Relaxed structures: P-6m2 NbN(10-12) on Fm-3m CaSe(100)

2 cells of NbN(10-12) on 2 of CaSe(100), with [1-210] along [001]; the film is strained by +1.1% and +0.4% in the plane and −0.2% along its normal. The learned potential PET-MAD placed the film on the substrate, for up to three pairs of terminations. DFT then relaxed up to 6 Å on each side of the interface, with the rest of the substrate held and the rest of the film rigid, and the same atoms of each slab alone.

The interface (14 Ca, 20 N, 20 Nb and 14 Se atoms), relaxed in r2SCAN+rVV10:
68
Lattice="4.1864 4.1864 0 -4.1864 4.1864 0 0 0 44.8" pbc="T T F"
Se -2.093 2.092 6.9
Se -2.093 6.279 6.9
Ca -4.186 4.185 7.012
Ca 0.001 4.185 7.012
Ca -2.093 2.093 9.865
Ca 2.094 2.093 9.865
Se -0.002 4.186 9.907
Se 4.185 4.186 9.907
Ca 0 0 12.844
Se -2.093 2.093 12.844
Se 2.093 2.093 12.844
Ca 0 4.186 12.844
Se 0 0 15.805
Ca -2.093 2.093 15.805
Ca 2.093 2.093 15.805
Se 0 4.186 15.805
Ca 0 0 18.765
Se -2.093 2.093 18.765
Se 2.093 2.093 18.765
Ca 0 4.186 18.765
Se 4.075 4.293 21.693
Ca -2.037 6.218 21.665
Ca 1.975 6.393 21.697
Se 0.089 4.093 21.753
Se -1.577 5.747 24.483
Ca 3.687 4.669 24.601
Se 1.623 6.734 24.719
Ca 0.495 3.675 25.063
N 0.342 1.711 26.468
N 2.457 3.827 26.468
Nb -2.385 4.453 26.771
Nb -0.285 6.554 26.771
N -0.335 4.503 27.607
N 1.74 6.614 27.728
Nb 1.261 2.907 27.949
Nb 3.331 5.024 27.94
N -2.945 5.027 28.827
N -0.858 7.114 28.827
Nb -1.403 3.478 29.243
Nb 0.691 5.571 29.243
N 0.69 3.479 30.077
N 2.779 5.575 30.082
Nb -1.953 6.121 30.484
Nb 0.141 8.213 30.482
N -1.962 4.038 31.321
N 0.131 6.13 31.321
Nb -0.399 2.474 31.732
Nb 1.694 4.567 31.732
N 1.681 2.487 32.564
N 3.774 4.58 32.564
Nb -0.948 5.116 32.979
Nb 1.145 7.21 32.979
N -0.962 3.037 33.796
N 1.131 5.131 33.796
Nb 0.614 1.46 34.248
Nb 2.708 3.553 34.248
N -1.51 5.676 35.078
N 0.584 7.77 35.078
Nb 0.065 4.104 35.467
Nb 2.158 6.197 35.467
N 0.053 2.021 36.285
N 2.146 4.114 36.285
Nb -2.55 4.627 36.809
Nb -0.457 6.72 36.809
N -0.503 4.673 37.456
N 1.59 6.766 37.456
Nb 0.904 3.269 37.919
Nb 2.997 5.362 37.919

The strained slab of P-6m2 NbN(10-12) alone (20 N and 20 Nb atoms), relaxed in r2SCAN+rVV10:
40
Lattice="4.1864 4.1864 0 -4.1864 4.1864 0 0 0 25.6" pbc="T T F"
N 0.482 1.587 7.062
N 2.575 3.681 7.062
Nb -2.4 4.468 7.392
Nb -0.306 6.562 7.392
N -0.345 4.507 8.314
N 1.749 6.6 8.314
Nb 1.21 2.953 8.517
Nb 3.303 5.046 8.517
N -2.966 5.035 9.441
N -0.873 7.128 9.441
Nb -1.407 3.475 9.861
Nb 0.687 5.569 9.861
N 0.682 3.481 10.68
N 2.775 5.574 10.68
Nb -1.963 6.126 11.08
Nb 0.13 8.219 11.08
N -1.971 4.041 11.932
N 0.122 6.134 11.932
Nb -0.406 2.476 12.336
Nb 1.687 4.569 12.336
N 1.673 2.489 13.169
N 3.767 4.582 13.169
Nb -0.956 5.118 13.583
Nb 1.137 7.211 13.583
N -0.97 3.039 14.4
N 1.123 5.132 14.4
Nb 0.607 1.462 14.853
Nb 2.7 3.555 14.853
N -1.517 5.678 15.683
N 0.576 7.771 15.683
Nb 0.057 4.106 16.072
Nb 2.151 6.199 16.072
N 0.045 2.023 16.89
N 2.138 4.116 16.89
Nb -2.558 4.629 17.413
Nb -0.465 6.722 17.413
N -0.51 4.675 18.061
N 1.583 6.768 18.061
Nb 0.896 3.271 18.523
Nb 2.989 5.364 18.523

The interface (14 Ca, 20 N, 20 Nb and 14 Se atoms), relaxed in r2SCAN+rVV10:
68
Lattice="4.1864 4.1864 0 -4.1864 4.1864 0 0 0 44.8" pbc="T T F"
Se -2.093 2.092 6.527
Se -2.093 6.279 6.527
Ca -4.186 4.185 6.639
Ca 0.001 4.185 6.639
Ca -2.093 2.093 9.493
Ca 2.094 2.093 9.493
Se -0.002 4.186 9.534
Se 4.185 4.186 9.534
Ca 0 0 12.472
Se -2.093 2.093 12.472
Se 2.093 2.093 12.472
Ca 0 4.186 12.472
Se 0 0 15.432
Ca -2.093 2.093 15.432
Ca 2.093 2.093 15.432
Se 0 4.186 15.432
Ca 0 0 18.392
Se -2.093 2.093 18.392
Se 2.093 2.093 18.392
Ca 0 4.186 18.392
Se 4.181 4.188 21.302
Ca 2.084 6.285 21.317
Se 0.075 4.108 21.368
Ca -2.017 6.2 21.352
Ca 4.054 4.311 24.193
Se 1.983 6.382 24.225
Ca 0.253 3.926 24.318
Se -1.874 6.052 24.516
Nb -2.078 4.018 26.484
Nb 0.158 6.255 26.484
N 0.113 4.064 27.215
N 2.165 6.198 27.361
Nb 1.611 2.566 27.585
Nb 3.696 4.668 27.641
N -2.568 4.664 28.474
N -0.487 6.745 28.474
Nb -1.009 3.105 28.89
Nb 1.072 5.186 28.89
N 1.08 3.096 29.694
N 3.161 5.203 29.737
Nb -1.566 5.743 30.126
Nb 0.527 7.836 30.131
N -1.578 3.665 30.96
N 0.512 5.755 30.96
Nb -0.01 2.095 31.386
Nb 2.081 4.187 31.386
N 2.065 2.112 32.212
N 4.158 4.205 32.212
Nb -0.558 4.735 32.629
Nb 1.535 6.828 32.629
N -0.58 2.664 33.431
N 1.513 4.757 33.431
Nb 1.001 1.082 33.89
Nb 3.094 3.175 33.89
N -1.12 5.296 34.743
N 0.974 7.389 34.743
Nb 0.434 3.743 35.097
Nb 2.527 5.836 35.097
N 0.42 1.663 35.86
N 2.513 3.756 35.86
Nb -2.151 4.24 36.494
Nb -0.058 6.333 36.494
N -0.096 4.276 37.093
N 1.997 6.369 37.093
Nb 1.397 2.783 37.577
Nb 3.49 4.876 37.577
N -3.119 5.204 38.305
N -1.026 7.298 38.305

The strained slab of P-6m2 NbN(10-12) alone (20 N and 20 Nb atoms), relaxed in r2SCAN+rVV10:
40
Lattice="4.1864 4.1864 0 -4.1864 4.1864 0 0 0 25.6" pbc="T T F"
Nb -1.98 4.06 6.897
Nb 0.114 6.154 6.897
N 0.094 4.079 7.716
N 2.188 6.172 7.716
Nb 1.644 2.53 7.988
Nb 3.737 4.623 7.988
N -2.534 4.614 8.851
N -0.441 6.707 8.851
Nb -0.977 3.057 9.296
Nb 1.116 5.15 9.296
N 1.113 3.06 10.113
N 3.206 5.154 10.113
Nb -1.534 5.708 10.523
Nb 0.559 7.801 10.523
N -1.546 3.626 11.361
N 0.548 5.719 11.361
Nb 0.026 2.054 11.784
Nb 2.119 4.148 11.784
N -2.085 6.258 12.61
N 0.008 8.351 12.61
Nb -0.522 4.695 13.026
Nb 1.572 6.788 13.026
N -0.544 2.624 13.828
N 1.549 4.717 13.828
Nb 1.038 1.042 14.287
Nb 3.131 3.135 14.287
N -1.083 5.256 15.141
N 1.01 7.35 15.141
Nb 0.47 3.703 15.495
Nb 2.563 5.796 15.495
N 0.456 1.623 16.257
N 2.549 3.716 16.257
Nb -2.115 4.2 16.891
Nb -0.022 6.293 16.891
N -0.059 4.236 17.491
N 2.034 6.329 17.491
Nb 1.433 2.743 17.975
Nb 3.526 4.836 17.975
N -3.083 5.165 18.702
N -0.99 7.258 18.702
